Relaxed structures from a DFT study of these cases:
- bis(cyclopentadienyl)cobalt adsorbed on a full inhibitor layer of acetylacetone (enol) (bound by Hacac → C5H7O2* + ½ H2; 2.7 per nm²) on bare Cu(111)
- the reaction CoCp2 → Co(C5H5)* + C5H5* (CoCp2 = bis(cyclopentadienyl)cobalt) at a full inhibitor layer of acetylacetone (enol) (bound by Hacac → C5H7O2* + ½ H2; 2.7 per nm²) on bare Cu(111)
- the reaction CoCp2 → C10H9Co* + H* (by C-H scission; CoCp2 = bis(cyclopentadienyl)cobalt) at a full inhibitor layer of acetylacetone (enol) (bound by Hacac → C5H7O2* + ½ H2; 2.7 per nm²) on bare Cu(111)
- bis(cyclopentadienyl)cobalt adsorbed on a full inhibitor layer of acetylacetone (enol) (bound by Hacac → C5H7O2* + ½ H2; 2.7 per nm²), less one molecule per cell, on bare Cu(111)
- the reaction CoCp2 → C10H9Co* + H* (by C-H scission; CoCp2 = bis(cyclopentadienyl)cobalt) at a full inhibitor layer of acetylacetone (enol) (bound by Hacac → C5H7O2* + ½ H2; 2.7 per nm²), less one molecule per cell, on bare Cu(111)
- the reaction CoCp2 → Co(C5H5)* + C5H5* (CoCp2 = bis(cyclopentadienyl)cobalt) at a full inhibitor layer of acetylacetone (enol) (bound by Hacac → C5H7O2* + ½ H2; 2.7 per nm²), less one molecule per cell, on bare Cu(111)

They can include metastable forms and reference structures, such as a clean host or a free molecule. Learned potentials proposed many of the starting structures, and made any amorphous part.

A slab (C30CoCu108H38O8, net moment 1.7 μB), relaxed in r2SCAN+rVV10 with the first 54 atoms held:
185
Lattice="13.0813 0 0 -6.5407 11.3288 0 0 0 27.5" pbc="T T F"
Cu 2.907 0 6
Cu 7.267 0 6
Cu 11.628 0 6
Cu 0.727 1.259 6
Cu 5.087 1.259 6
Cu 9.448 1.259 6
Cu -1.454 2.518 6
Cu 2.907 2.518 6
Cu 7.267 2.518 6
Cu 0.727 3.776 6
Cu 5.087 3.776 6
Cu 9.448 3.776 6
Cu -1.454 5.035 6
Cu 2.907 5.035 6
Cu 7.267 5.035 6
Cu -3.634 6.294 6
Cu 0.727 6.294 6
Cu 5.087 6.294 6
Cu -1.454 7.553 6
Cu 2.907 7.553 6
Cu 7.267 7.553 6
Cu -3.634 8.811 6
Cu 0.727 8.811 6
Cu 5.087 8.811 6
Cu -5.814 10.07 6
Cu -1.453 10.07 6
Cu 2.907 10.07 6
Cu 1.454 0 8.055
Cu 5.814 0 8.055
Cu 10.174 0 8.055
Cu -0.727 1.259 8.055
Cu 3.634 1.259 8.055
Cu 7.994 1.259 8.055
Cu 1.454 2.518 8.055
Cu 5.814 2.518 8.055
Cu 10.174 2.518 8.055
Cu -0.727 3.776 8.055
Cu 3.634 3.776 8.055
Cu 7.994 3.776 8.055
Cu -2.907 5.035 8.055
Cu 1.454 5.035 8.055
Cu 5.814 5.035 8.055
Cu -0.727 6.294 8.055
Cu 3.634 6.294 8.055
Cu 7.994 6.294 8.055
Cu -2.907 7.553 8.055
Cu 1.454 7.553 8.055
Cu 5.814 7.553 8.055
Cu -5.087 8.811 8.055
Cu -0.727 8.811 8.055
Cu 3.634 8.811 8.055
Cu -2.907 10.07 8.055
Cu 1.454 10.07 8.055
Cu 5.814 10.07 8.055
Cu 8.722 7.531 10.046
Cu 6.521 1.243 10.087
Cu 10.9 1.241 10.1
Cu 0.003 2.485 10.11
Cu 4.36 2.517 10.102
Cu 8.737 2.513 10.118
Cu 2.194 3.766 10.087
Cu 6.534 3.762 10.089
Cu 10.897 3.75 10.124
Cu -0.011 5.03 10.11
Cu 4.354 5.017 10.137
Cu 8.728 5.004 10.096
Cu -2.17 6.284 10.118
Cu 2.176 6.276 10.124
Cu 6.517 6.271 10.067
Cu -0.022 7.541 10.12
Cu 4.335 7.531 10.087
Cu -2.18 8.789 10.113
Cu 2.165 8.786 10.084
Cu 6.528 8.807 10.059
Cu -4.383 10.072 10.129
Cu -0.017 10.053 10.109
Cu 4.352 10.082 10.07
Cu -2.222 11.316 10.116
Cu 2.157 11.327 10.098
Cu 2.17 1.241 10.182
Cu 6.536 11.325 10.166
Cu 7.297 7.516 12.031
Cu 9.429 1.208 12.139
Cu 5.062 1.272 12.081
Cu -1.436 2.486 12.121
Cu 2.926 2.511 12.131
Cu 7.297 2.477 12.093
Cu 0.729 3.762 12.06
Cu -1.417 5.005 12.142
Cu 7.272 5.061 12.084
Cu 0.689 6.251 12.134
Cu 9.419 6.292 12.069
Cu -3.681 8.77 12.07
Cu 0.72 8.819 12.118
Cu 5.009 8.828 12.067
Cu -1.515 9.992 12.113
Cu 2.877 10.064 12.082
Cu 0.738 11.31 12.145
Cu 9.388 3.729 12.203
Cu 5.192 3.769 12.159
Cu 2.892 5.043 12.17
Cu 5.096 6.335 12.182
Cu -1.484 7.537 12.242
Cu 2.923 7.571 12.152
Cu 7.196 9.982 12.179
Cu 5.065 11.264 12.178
Cu 0.721 1.224 12.272
Cu -3.689 11.248 12.284
O -0.979 11.255 13.633
O -2.599 4.612 13.73
O 11.163 1.293 13.821
O 1.253 7.521 13.773
Co 6.057 7.909 13.949
O 0.84 1.94 14.24
C 3.507 2.9 14.178
C 4.907 3.173 14.246
C 2.821 4.159 14.231
C 5.088 4.572 14.303
C 3.794 5.188 14.294
O -1.771 7.62 14.265
H 3.059 1.938 14.375
H 5.687 2.45 14.422
O 7.989 3.489 14.394
H 1.765 4.283 14.415
H 6.02 5.071 14.511
H 3.609 6.227 14.507
O -3.761 11.023 14.468
H -4.226 8.461 14.565
H -0.349 3.893 14.845
H 7.509 1.02 14.903
H 3.225 8.553 14.91
H 7.024 10.391 14.946
H 1.164 10.613 14.911
C -0.822 11.257 14.922
C -2.358 4.414 14.981
C 1.193 7.921 15.004
C 7.878 8.332 15.004
H 3.185 10.898 15.007
C 11.286 0.975 15.066
H -0.588 5.603 15.079
C 6.909 9.356 15.215
C 7.122 0.098 15.349
C 0.508 1.814 15.449
C -0.943 4.624 15.398
H 7.824 6.15 15.419
C -1.303 7.794 15.418
C 7.329 7.11 15.477
C 8.437 3.612 15.559
C -3.216 10.973 15.596
C 10.099 0.335 15.687
C 2.507 8.214 15.662
H 9.325 1.093 15.794
C 0.046 8.058 15.76
C 5.784 8.771 15.849
C -1.829 11.123 15.848
C -0.698 1.235 15.87
C 9.761 3.999 15.887
C 6.036 7.373 16.008
H 2.912 7.304 16.115
H 4.899 9.299 16.162
H -3.269 7.59 16.288
H 7.254 0.112 16.431
H 2.45 2.075 16.383
H 6.648 2.756 16.423
C 1.412 2.367 16.529
H 1.392 3.458 16.485
H -0.789 4.488 16.468
H 5.379 6.648 16.465
H 2.408 8.959 16.452
C -2.23 7.631 16.598
C 7.506 3.353 16.727
H -5.071 11.066 16.716
H 3.772 11.236 16.667
H 0.21 8.323 16.798
C -4.048 10.731 16.84
H 12.266 1.024 16.925
H 10.055 3.945 16.928
H -1.519 11.114 16.885
H -4.087 9.658 17.042
H 7.131 4.314 17.093
H -1.983 6.692 17.102
H -2.082 8.434 17.322
H 1.079 2.057 17.518
H 8.025 2.872 17.559
H -3.596 11.221 17.703

A slab (C30CoCu108H38O8, net moment 1.8 μB), relaxed in r2SCAN+rVV10 with the first 54 atoms held:
185
Lattice="13.0813 0 0 -6.5407 11.3288 0 0 0 27.5" pbc="T T F"
Cu 2.907 0 6
Cu 7.267 0 6
Cu 11.628 0 6
Cu 0.727 1.259 6
Cu 5.087 1.259 6
Cu 9.448 1.259 6
Cu -1.454 2.518 6
Cu 2.907 2.518 6
Cu 7.267 2.518 6
Cu 0.727 3.776 6
Cu 5.087 3.776 6
Cu 9.448 3.776 6
Cu -1.454 5.035 6
Cu 2.907 5.035 6
Cu 7.267 5.035 6
Cu -3.634 6.294 6
Cu 0.727 6.294 6
Cu 5.087 6.294 6
Cu -1.454 7.553 6
Cu 2.907 7.553 6
Cu 7.267 7.553 6
Cu -3.634 8.811 6
Cu 0.727 8.811 6
Cu 5.087 8.811 6
Cu -5.814 10.07 6
Cu -1.453 10.07 6
Cu 2.907 10.07 6
Cu 1.454 0 8.055
Cu 5.814 0 8.055
Cu 10.174 0 8.055
Cu -0.727 1.259 8.055
Cu 3.634 1.259 8.055
Cu 7.994 1.259 8.055
Cu 1.454 2.518 8.055
Cu 5.814 2.518 8.055
Cu 10.174 2.518 8.055
Cu -0.727 3.776 8.055
Cu 3.634 3.776 8.055
Cu 7.994 3.776 8.055
Cu -2.907 5.035 8.055
Cu 1.454 5.035 8.055
Cu 5.814 5.035 8.055
Cu -0.727 6.294 8.055
Cu 3.634 6.294 8.055
Cu 7.994 6.294 8.055
Cu -2.907 7.553 8.055
Cu 1.454 7.553 8.055
Cu 5.814 7.553 8.055
Cu -5.087 8.811 8.055
Cu -0.727 8.811 8.055
Cu 3.634 8.811 8.055
Cu -2.907 10.07 8.055
Cu 1.454 10.07 8.055
Cu 5.814 10.07 8.055
Cu 2.179 1.248 10.147
Cu 6.526 1.235 10.076
Cu 10.917 1.236 10.09
Cu 0.001 2.518 10.112
Cu 4.359 2.508 10.096
Cu 8.728 2.519 10.091
Cu 2.157 3.776 10.121
Cu 6.527 3.764 10.082
Cu 10.869 3.757 10.124
Cu -0.003 5.013 10.126
Cu 4.359 5.014 10.134
Cu 8.711 5.006 10.114
Cu -2.181 6.302 10.105
Cu 2.171 6.28 10.117
Cu 6.515 6.278 10.093
Cu -0.026 7.539 10.113
Cu 4.345 7.526 10.115
Cu 8.705 7.54 10.069
Cu -2.195 8.79 10.133
Cu 2.172 8.786 10.081
Cu 6.54 8.8 10.068
Cu -0.016 10.047 10.106
Cu -4.363 10.081 10.125
Cu 4.372 10.073 10.086
Cu -2.205 11.314 10.107
Cu 2.158 11.311 10.078
Cu 6.534 11.327 10.109
Cu 5.083 1.247 12.088
Cu 9.44 1.22 12.058
Cu 0.758 1.25 12.131
Cu 2.923 2.543 12.116
Cu 7.3 2.472 12.053
Cu 11.571 2.533 12.096
Cu -1.501 5.033 12.093
Cu 2.9 5.044 12.141
Cu 7.254 5.023 12.106
Cu 0.67 6.254 12.123
Cu 9.413 6.285 12.078
Cu 7.268 7.506 12.101
Cu 2.928 7.575 12.146
Cu -3.703 8.784 12.127
Cu 0.721 8.819 12.099
Cu 5.075 8.809 12.106
Cu -1.516 9.994 12.115
Cu 2.926 10.066 12.072
Cu 7.25 10.052 12.123
Cu 0.796 11.306 12.13
Cu 5.168 3.695 12.156
Cu 0.675 3.764 12.232
Cu 5.093 6.316 12.226
Cu 5.065 11.265 12.205
Cu 9.412 3.763 12.285
Cu -1.492 7.529 12.258
Cu -3.642 11.314 12.255
O -0.674 11.233 13.573
O 12.24 1.317 13.666
O 1.456 7.655 13.717
Co 6.544 8.737 14.005
O 8.945 3.522 14.213
C 3.647 3.613 14.223
C 3.387 5.015 14.245
O 3.108 0.441 14.258
C 5.061 3.418 14.278
O 0.69 3.676 14.255
H -1.759 4.546 14.319
C 5.676 4.699 14.316
C 4.651 5.686 14.297
O -1.481 7.887 14.277
H 2.898 2.844 14.367
H 5.569 2.499 14.53
H 6.727 4.868 14.523
H 2.424 5.451 14.467
H -2.808 5.95 14.488
H 4.799 6.727 14.541
H -3.799 9.225 14.73
H 1.466 10.532 14.723
H 9.785 1.194 14.794
C 11.841 1.503 14.891
H 3.498 8.598 14.853
H 4.165 11.028 14.948
C -0.532 11.248 14.872
C -2.473 5.036 14.994
C 1.475 7.923 14.987
C 9.432 4.14 15.231
C -4.771 9.025 15.158
C 10.639 0.73 15.303
H 7.799 0.885 15.269
C 3.636 0.499 15.4
C 0.282 3.414 15.417
H 8.293 6.787 15.356
C -1.011 7.929 15.444
H -5.664 11.06 15.353
C 0.87 11.193 15.357
C 7.795 7.736 15.485
C -5.753 9.997 15.499
C 2.815 8.186 15.603
C 4.961 0.131 15.738
C -0.649 2.405 15.757
C 0.358 7.968 15.798
H -1.961 5.321 15.912
H 3.249 7.252 15.969
C 6.5 7.918 16.032
C 6.205 9.304 16.043
H 1.872 1.457 16.182
O 7.068 2.628 16.31
H 0.589 5.334 16.296
H 10.454 0.771 16.376
H 5.855 7.128 16.389
H -2.888 7.46 16.387
H 2.735 8.871 16.448
H 5.302 9.754 16.424
H 0.94 10.902 16.404
C 2.822 1.064 16.539
C 8.924 4.092 16.524
C 0.807 4.286 16.527
H 1.896 4.193 16.568
C -1.979 8.016 16.598
H -2.266 9.062 16.735
H 5.229 0.226 16.783
H -1.014 2.403 16.776
H 0.559 8.131 16.85
H 3.388 1.853 17.041
C 7.763 3.395 16.986
H 2.62 0.283 17.277
H 9.452 4.69 17.258
H 0.388 4.03 17.499
H -1.531 7.661 17.526
C 7.344 3.662 18.424
H 6.535 4.399 18.415
H 6.946 2.746 18.861
H 8.15 4.054 19.043

A slab (C20Cu108H28O8), relaxed in r2SCAN+rVV10 with the first 54 atoms held:
164
Lattice="13.0813 0 0 -6.5407 11.3288 0 0 0 25" pbc="T T F"
Cu 2.907 0 6
Cu 7.267 0 6
Cu 11.628 0 6
Cu 0.727 1.259 6
Cu 5.087 1.259 6
Cu 9.448 1.259 6
Cu -1.454 2.518 6
Cu 2.907 2.518 6
Cu 7.267 2.518 6
Cu 0.727 3.776 6
Cu 5.087 3.776 6
Cu 9.448 3.776 6
Cu -1.454 5.035 6
Cu 2.907 5.035 6
Cu 7.267 5.035 6
Cu -3.634 6.294 6
Cu 0.727 6.294 6
Cu 5.087 6.294 6
Cu -1.454 7.553 6
Cu 2.907 7.553 6
Cu 7.267 7.553 6
Cu -3.634 8.811 6
Cu 0.727 8.811 6
Cu 5.087 8.811 6
Cu -5.814 10.07 6
Cu -1.453 10.07 6
Cu 2.907 10.07 6
Cu 1.454 0 8.056
Cu 5.814 0 8.056
Cu 10.174 0 8.056
Cu -0.727 1.259 8.056
Cu 3.634 1.259 8.056
Cu 7.994 1.259 8.056
Cu 1.454 2.518 8.056
Cu 5.814 2.518 8.056
Cu 10.174 2.518 8.056
Cu -0.727 3.776 8.056
Cu 3.634 3.776 8.056
Cu 7.994 3.776 8.056
Cu -2.907 5.035 8.056
Cu 1.454 5.035 8.056
Cu 5.814 5.035 8.056
Cu -0.727 6.294 8.056
Cu 3.634 6.294 8.056
Cu 7.994 6.294 8.056
Cu -2.907 7.553 8.056
Cu 1.454 7.553 8.056
Cu 5.814 7.553 8.056
Cu -5.087 8.811 8.056
Cu -0.727 8.811 8.056
Cu 3.634 8.811 8.056
Cu -2.907 10.07 8.056
Cu 1.454 10.07 8.056
Cu 5.814 10.07 8.056
Cu 2.171 1.228 10.119
Cu 10.91 1.245 10.09
Cu 6.539 1.259 10.126
Cu 0.004 2.512 10.114
Cu 4.364 2.503 10.095
Cu 8.699 2.514 10.126
Cu 10.879 3.749 10.111
Cu 2.155 3.767 10.095
Cu 6.536 3.762 10.107
Cu 0.004 5.013 10.126
Cu 4.363 5.012 10.094
Cu 8.723 5.008 10.095
Cu -2.182 6.299 10.102
Cu 2.165 6.293 10.103
Cu 6.525 6.289 10.071
Cu -0.022 7.535 10.115
Cu 4.333 7.545 10.104
Cu 8.705 7.539 10.077
Cu -2.182 8.793 10.124
Cu 2.171 8.789 10.091
Cu 6.531 8.795 10.075
Cu -4.357 10.068 10.106
Cu -0.012 10.058 10.111
Cu 4.371 10.071 10.102
Cu -2.192 11.314 10.105
Cu 2.157 11.307 10.086
Cu 6.531 11.323 10.108
Cu 0.769 1.226 12.131
Cu 9.446 1.21 12.061
Cu 5.031 1.264 12.101
Cu 2.901 2.514 12.076
Cu 11.594 2.536 12.107
Cu -1.482 5.024 12.093
Cu 2.93 5.02 12.086
Cu 7.252 5.092 12.07
Cu 0.701 6.229 12.132
Cu 5.086 6.294 12.124
Cu 9.412 6.287 12.101
Cu 7.244 7.54 12.134
Cu -3.687 8.763 12.104
Cu 0.73 8.825 12.099
Cu 5.089 8.786 12.134
Cu -1.497 10.002 12.123
Cu 7.244 10.008 12.097
Cu 2.93 10.054 12.097
Cu 7.294 2.545 12.193
Cu 0.722 3.759 12.223
Cu 5.057 3.788 12.157
Cu 9.452 3.79 12.21
Cu -1.481 7.514 12.218
Cu 2.955 7.531 12.176
Cu -3.657 11.292 12.204
Cu 0.792 11.319 12.154
Cu 5.066 11.266 12.182
O -0.673 11.313 13.62
O -0.746 1.297 13.663
O 1.388 7.582 13.67
O 6.085 3.017 13.87
O 8.901 3.258 14.101
O 0.892 3.654 14.22
O -1.487 7.701 14.211
O -3.478 11.078 14.189
H 4.248 4.698 14.803
C 5.927 0.208 14.9
H 10.229 0.397 14.908
H 7.769 1.256 14.934
C 12.076 1.425 14.928
C 6.122 3.723 14.945
H -3.155 5.693 14.86
C 1.43 7.866 14.937
H 3.37 8.715 14.95
C 8.595 4.063 15.038
H 1.36 10.851 15.215
C 3.464 0.035 15.345
H 3.333 7.014 15.348
H 5.066 10.73 15.343
C 7.3 0.408 15.447
C 0.415 3.459 15.365
C -1.052 7.98 15.352
C 11.158 0.39 15.49
C 4.783 4.066 15.525
C 7.285 4.219 15.534
C 2.806 7.96 15.512
H 4.195 3.15 15.631
C 9.695 4.913 15.599
C 4.812 0.259 15.719
C -0.486 2.427 15.732
H -2.481 4.314 15.722
C 0.314 8.08 15.727
H -3.057 8.337 15.997
H 1.684 0.894 16.14
H 0.432 5.411 16.201
C 2.405 0.118 16.413
C 0.851 4.427 16.435
H 1.937 4.533 16.4
H 7.158 4.863 16.394
C -2.079 8.167 16.444
H -4.692 10.507 16.437
H 10.937 0.545 16.544
H 7.304 0.583 16.523
H 4.854 4.584 16.481
H 9.417 5.394 16.536
H 2.807 8.209 16.572
H 4.999 0.469 16.765
H -0.787 2.402 16.772
H 0.505 8.322 16.766
H -2.124 7.259 17.053
H -1.816 8.996 17.102
H 2.808 0.333 17.402
H 0.54 4.132 17.437

A slab (C30CoCu108H38O8, net moment 1.1 μB), relaxed in r2SCAN+rVV10 with the first 54 atoms held:
185
Lattice="13.0813 0 0 -6.5407 11.3288 0 0 0 27.5" pbc="T T F"
Cu 2.907 0 6
Cu 7.267 0 6
Cu 11.628 0 6
Cu 0.727 1.259 6
Cu 5.087 1.259 6
Cu 9.448 1.259 6
Cu -1.454 2.518 6
Cu 2.907 2.518 6
Cu 7.267 2.518 6
Cu 0.727 3.776 6
Cu 5.087 3.776 6
Cu 9.448 3.776 6
Cu -1.454 5.035 6
Cu 2.907 5.035 6
Cu 7.267 5.035 6
Cu -3.634 6.294 6
Cu 0.727 6.294 6
Cu 5.087 6.294 6
Cu -1.454 7.553 6
Cu 2.907 7.553 6
Cu 7.267 7.553 6
Cu -3.634 8.811 6
Cu 0.727 8.811 6
Cu 5.087 8.811 6
Cu -5.814 10.07 6
Cu -1.453 10.07 6
Cu 2.907 10.07 6
Cu 1.454 0 8.055
Cu 5.814 0 8.055
Cu 10.174 0 8.055
Cu -0.727 1.259 8.055
Cu 3.634 1.259 8.055
Cu 7.994 1.259 8.055
Cu 1.454 2.518 8.055
Cu 5.814 2.518 8.055
Cu 10.174 2.518 8.055
Cu -0.727 3.776 8.055
Cu 3.634 3.776 8.055
Cu 7.994 3.776 8.055
Cu -2.907 5.035 8.055
Cu 1.454 5.035 8.055
Cu 5.814 5.035 8.055
Cu -0.727 6.294 8.055
Cu 3.634 6.294 8.055
Cu 7.994 6.294 8.055
Cu -2.907 7.553 8.055
Cu 1.454 7.553 8.055
Cu 5.814 7.553 8.055
Cu -5.087 8.811 8.055
Cu -0.727 8.811 8.055
Cu 3.634 8.811 8.055
Cu -2.907 10.07 8.055
Cu 1.454 10.07 8.055
Cu 5.814 10.07 8.055
Cu 6.543 1.232 10.094
Cu 10.899 1.236 10.087
Cu 0.003 2.488 10.099
Cu 4.331 2.506 10.108
Cu 8.71 2.5 10.061
Cu 2.174 3.754 10.092
Cu 6.542 3.781 10.118
Cu 10.892 3.786 10.087
Cu -0.029 5.027 10.095
Cu 4.356 5.019 10.078
Cu 8.691 5.025 10.117
Cu -2.175 6.277 10.095
Cu 2.179 6.295 10.104
Cu 6.548 6.272 10.144
Cu -0.023 7.543 10.127
Cu 4.333 7.531 10.104
Cu 8.71 7.541 10.101
Cu -2.192 8.787 10.102
Cu 2.181 8.785 10.125
Cu 6.535 8.791 10.073
Cu -4.363 10.069 10.084
Cu 0.014 10.056 10.097
Cu 4.357 10.078 10.121
Cu -2.191 11.319 10.082
Cu 2.17 11.302 10.097
Cu 6.537 11.327 10.133
Cu 2.171 1.244 10.167
Cu 5.109 1.271 12.091
Cu 9.44 1.268 12.092
Cu 7.264 2.496 12.106
Cu 11.599 2.518 12.06
Cu 9.414 3.715 12.074
Cu 0.706 3.789 12.072
Cu 5.077 3.768 12.113
Cu 2.906 5.009 12.095
Cu 0.727 6.251 12.098
Cu 5.061 6.254 12.112
Cu 9.457 6.254 12.07
Cu 7.203 7.504 12.146
Cu 0.686 8.739 12.135
Cu -3.611 8.806 12.087
Cu 5.062 8.783 12.075
Cu 7.25 10.048 12.065
Cu -1.421 10.066 12.068
Cu 2.942 10.063 12.134
Cu -3.599 11.303 12.144
Cu 7.254 0.031 12.169
Cu 0.721 1.259 12.217
Cu 2.931 2.54 12.227
Cu -1.458 4.981 12.233
Cu -1.475 7.545 12.207
Cu 2.907 7.522 12.238
Cu 5.053 11.312 12.213
Cu 7.243 5 12.346
O 8.019 8.74 13.67
O 1.462 10.037 13.689
O 12.686 0.539 13.937
O 1.968 1.987 13.975
C -2.673 6.333 14.028
O -3.034 10.677 14.017
H 9.311 6.292 14.064
O 2.773 7.498 14.249
C -1.9 5.162 14.38
O 7.599 5.195 14.408
C -1.931 7.484 14.433
H 6.225 2.798 14.485
H -2.338 4.176 14.485
H -2.313 8.496 14.464
H 10.333 1.455 14.842
H 5.669 8.588 14.825
H 5.269 4.203 14.903
H 2.329 4.471 14.903
C 7.722 9.075 14.886
H 8.049 0.972 15.028
C -0.661 1.228 14.981
C 1.46 2.536 15.008
C -0.733 5.602 15.036
C 1.624 10.181 14.964
C -0.731 7.027 15.08
H 0.152 7.633 15.23
C -3.557 10.778 15.168
H 6.524 0.157 15.278
C 6.089 3.57 15.257
C 7.339 4.402 15.361
H 0.068 4.969 15.38
H 6.711 7.296 15.416
C 2.808 8.002 15.397
C 7.59 0.112 15.53
C 0.221 2.16 15.547
C 6.539 8.376 15.463
C 11.055 1.048 15.564
H 4.097 1.215 15.558
C 2.243 3.653 15.632
C -4.664 10.033 15.614
H 4.287 11.312 15.662
H 3.261 3.319 15.841
C 2.279 9.263 15.776
C 3.649 0.4 16.127
H 4.325 6.671 16.094
H 5.819 3.088 16.198
H -0.115 2.681 16.434
H 10.926 1.556 16.52
C 8.15 4.184 16.495
O -3.398 5.987 16.525
C 3.418 7.14 16.478
H 6.325 8.682 16.486
H 7.725 0.199 16.608
H 1.788 4.025 16.55
H -5.018 10.229 16.618
H 2.722 6.33 16.716
H -2.089 11.207 16.658
H 2.361 9.526 16.823
H 2.954 0.792 16.87
C 9.303 4.849 16.944
Co -1.769 6.977 16.876
H -0.55 9.492 16.872
H 7.855 3.335 17.101
H 3.64 7.69 17.392
C -0.922 8.737 17.548
H -1.915 4.137 17.669
H 0.862 7.399 17.761
H -3.05 9.321 17.899
C 10.125 4.163 18.005
C -0.166 7.608 18.015
C -2.227 8.651 18.088
H 9.778 3.152 18.205
C -1.002 6.824 18.845
C -2.284 7.449 18.847
H 10.109 4.736 18.934
H -3.174 7.065 19.324
H -0.731 5.912 19.351

A slab (C25CoCu108H31O6, net moment 0.6 μB), relaxed in r2SCAN+rVV10 with the first 54 atoms held:
171
Lattice="13.0813 0 0 -6.5407 11.3288 0 0 0 25" pbc="T T F"
Cu 2.907 0 6
Cu 7.267 0 6
Cu 11.628 0 6
Cu 0.727 1.259 6
Cu 5.087 1.259 6
Cu 9.448 1.259 6
Cu -1.454 2.518 6
Cu 2.907 2.518 6
Cu 7.267 2.518 6
Cu 0.727 3.776 6
Cu 5.087 3.776 6
Cu 9.448 3.776 6
Cu -1.454 5.035 6
Cu 2.907 5.035 6
Cu 7.267 5.035 6
Cu -3.634 6.294 6
Cu 0.727 6.294 6
Cu 5.087 6.294 6
Cu -1.454 7.553 6
Cu 2.907 7.553 6
Cu 7.267 7.553 6
Cu -3.634 8.811 6
Cu 0.727 8.811 6
Cu 5.087 8.811 6
Cu -5.814 10.07 6
Cu -1.453 10.07 6
Cu 2.907 10.07 6
Cu 1.454 0 8.056
Cu 5.814 0 8.056
Cu 10.174 0 8.056
Cu -0.727 1.259 8.056
Cu 3.634 1.259 8.056
Cu 7.994 1.259 8.056
Cu 1.454 2.518 8.056
Cu 5.814 2.518 8.056
Cu 10.174 2.518 8.056
Cu -0.727 3.776 8.056
Cu 3.634 3.776 8.056
Cu 7.994 3.776 8.056
Cu -2.907 5.035 8.056
Cu 1.454 5.035 8.056
Cu 5.814 5.035 8.056
Cu -0.727 6.294 8.056
Cu 3.634 6.294 8.056
Cu 7.994 6.294 8.056
Cu -2.907 7.553 8.056
Cu 1.454 7.553 8.056
Cu 5.814 7.553 8.056
Cu -5.087 8.811 8.056
Cu -0.727 8.811 8.056
Cu 3.634 8.811 8.056
Cu -2.907 10.07 8.056
Cu 1.454 10.07 8.056
Cu 5.814 10.07 8.056
Cu 8.72 0 10.112
Cu 2.174 1.252 10.069
Cu 6.536 1.25 10.103
Cu 10.89 1.256 10.124
Cu -0.024 2.511 10.13
Cu 4.351 2.5 10.077
Cu 8.713 2.503 10.14
Cu 2.154 3.757 10.115
Cu 6.534 3.756 10.096
Cu 10.886 3.751 10.129
Cu 0.004 5.01 10.11
Cu 4.357 5.021 10.075
Cu 8.708 5.016 10.104
Cu -2.197 6.276 10.073
Cu 2.183 6.28 10.097
Cu 6.547 6.292 10.128
Cu 0.008 7.534 10.076
Cu 4.355 7.539 10.079
Cu -2.206 8.809 10.127
Cu 2.171 8.796 10.086
Cu 6.537 8.784 10.099
Cu -4.364 10.039 10.106
Cu -0.032 10.048 10.112
Cu 4.348 10.053 10.073
Cu -2.185 11.3 10.101
Cu 6.529 11.32 10.061
Cu 8.715 7.542 10.16
Cu -1.413 7.525 12.042
Cu 2.876 0.016 12.087
Cu 0.739 1.201 12.087
Cu 5.046 1.236 12.118
Cu 2.904 2.487 12.129
Cu 5.022 3.754 12.104
Cu 9.464 3.77 12.14
Cu -1.415 5.045 12.084
Cu 2.912 5.011 12.121
Cu 7.194 5.051 12.118
Cu -3.622 6.283 12.125
Cu 0.751 6.283 12.13
Cu 5.052 6.271 12.127
Cu 2.928 7.535 12.121
Cu 0.737 8.797 12.116
Cu 5.061 8.789 12.116
Cu 2.905 10.024 12.115
Cu 7.238 10.077 12.08
Cu 0.71 11.283 12.13
Cu 5.102 11.253 12.083
Cu 9.425 1.165 12.201
Cu 7.179 2.415 12.153
Cu 11.647 2.474 12.197
Cu 0.766 3.747 12.221
Cu 7.209 7.543 12.23
Cu -3.635 8.809 12.223
Cu -1.448 10.072 12.231
O 7.871 3.64 13.618
O 10.419 1.948 13.895
O -3.078 5.338 13.891
O -0.262 3.37 14.029
O 8.244 8.118 13.984
O -2.405 9.443 14.032
H 0.272 5.509 14.685
H 4.487 0.67 14.817
C 0.855 6.417 14.761
C 0.353 7.746 14.828
H -0.683 8.049 14.77
H 5.899 9.254 14.781
H 3.464 10.815 14.841
H 2.059 2.446 14.935
C 7.773 3.747 14.9
C 10.864 1.406 14.967
C -0.046 2.628 15.043
H 2.949 5.641 14.983
C 2.275 6.485 14.964
C 1.463 8.631 15.027
C -5.117 8.881 14.969
C -2.937 10.088 15.002
H 5.732 3.23 15.111
C 9.638 5.368 15.109
C 2.655 7.855 15.064
H 1.397 9.705 15.11
H 6.832 1.88 15.24
H 3.657 8.227 15.208
C 6.698 2.926 15.533
C 6.572 8.789 15.517
C -4.217 9.818 15.504
C 10.015 0.32 15.556
H 8.983 0.67 15.643
C -0.988 1.721 15.555
C 8.59 4.592 15.64
H -2.745 7.298 15.605
H 6.28 7.739 15.596
C -2.131 11.213 15.581
C 1.308 2.732 15.683
H -1.111 10.87 15.779
H 1.51 3.772 15.954
H -1.627 6 16.014
C -2.682 6.286 16.014
H -4.563 10.419 16.335
H 12.37 1.167 16.443
H 3.97 0.302 16.485
H 6.457 9.296 16.475
H 3.836 11.299 16.522
H 1.411 2.096 16.563
H 6.678 3.016 16.618
Co 1.352 7.308 16.594
H 8.412 4.655 16.705
H -3.06 6.28 17.036
H -0.141 5.324 17.975
H -0.993 7.876 18.047
C 0.475 6.198 18.125
H 2.542 5.347 18.216
C 1.898 6.214 18.243
C 0.027 7.542 18.16
C 1.173 8.387 18.34
C 2.323 7.564 18.425
H 1.158 9.465 18.39
H 3.342 7.902 18.532
